Relaxed surfaces of YCa3O4 (Pm-3m)

Miller indices refer to the conventional cell with roughly a = 4.8 Å. A slab's termination, or an adsorbate's site, needn't be the most stable one. Unless it was free, the lattice is the bulk crystal's, which may come from another functional.

A (100) slab with Ca2O2 beyond the crystal's formula (Ca8O10Y2), relaxed in r2SCAN:
20
Lattice="4.7809 0 0 0 4.7809 0 0 0 24.8619" pbc="T T F"
Ca 2.39 0 7.501
Ca 0 2.39 7.501
O 2.39 2.39 7.708
O 0 0 7.818
Y 0 0 10.014
O 2.39 0 10.021
O 0 2.39 10.021
Ca 2.39 2.39 9.998
O 0 0 12.431
Ca 2.39 0 12.431
Ca 0 2.39 12.431
O 2.39 2.39 12.431
Y 0 0 14.847
O 2.39 0 14.841
O 0 2.39 14.841
Ca 2.39 2.39 14.863
O 0 0 17.044
O 2.39 2.39 17.154
Ca 2.39 0 17.36
Ca 0 2.39 17.36

A (100) slab with Ca4O2 beyond the crystal's formula (Ca16O18Y4), relaxed in r2SCAN:
38
Lattice="6.7613 0 0 0 6.7613 0 0 0 24.8619" pbc="T T F"
Ca 1.659 1.659 7.514
Ca 5.102 1.659 7.514
Ca 1.659 5.102 7.514
Ca 5.102 5.102 7.514
O 3.381 0 7.674
O 0 3.381 7.674
O 0 0 7.79
Y 0 0 10.041
Ca 3.381 0 9.99
O 1.682 1.682 10.014
O 5.079 1.682 10.014
Ca 0 3.381 9.99
O 1.682 5.079 10.014
O 5.079 5.079 10.014
Y 3.381 3.381 10.069
O 0 0 12.431
O 3.381 0 12.431
Ca 1.689 1.689 12.431
Ca 5.072 1.689 12.431
O 0 3.381 12.431
O 3.381 3.381 12.431
Ca 1.689 5.072 12.431
Ca 5.072 5.072 12.431
Y 0 0 14.821
O 1.682 1.682 14.848
O 5.079 1.682 14.848
Y 3.381 3.381 14.793
O 1.682 5.079 14.848
O 5.079 5.079 14.848
Ca 3.381 0 14.871
Ca 0 3.381 14.871
O 0 0 17.072
O 3.381 0 17.188
O 0 3.381 17.188
Ca 1.659 1.659 17.347
Ca 5.102 1.659 17.347
Ca 1.659 5.102 17.347
Ca 5.102 5.102 17.347

A (100) slab with CaYO2 beyond the crystal's formula (Ca7O10Y3), relaxed in r2SCAN:
20
Lattice="4.7809 0 0 0 4.7809 0 0 0 24.8619" pbc="T T F"
Ca 2.39 2.39 7.568
Y 0 0 7.668
O 2.39 0 7.718
O 0 2.39 7.718
O 0 0 9.957
Ca 2.39 0 10.047
Ca 0 2.39 10.047
O 2.39 2.39 10.018
Y 0 0 12.431
O 2.39 0 12.431
O 0 2.39 12.431
Ca 2.39 2.39 12.431
Ca 2.39 0 14.814
Ca 0 2.39 14.814
O 2.39 2.39 14.844
O 0 0 14.905
O 2.39 0 17.144
O 0 2.39 17.144
Y 0 0 17.194
Ca 2.39 2.39 17.294
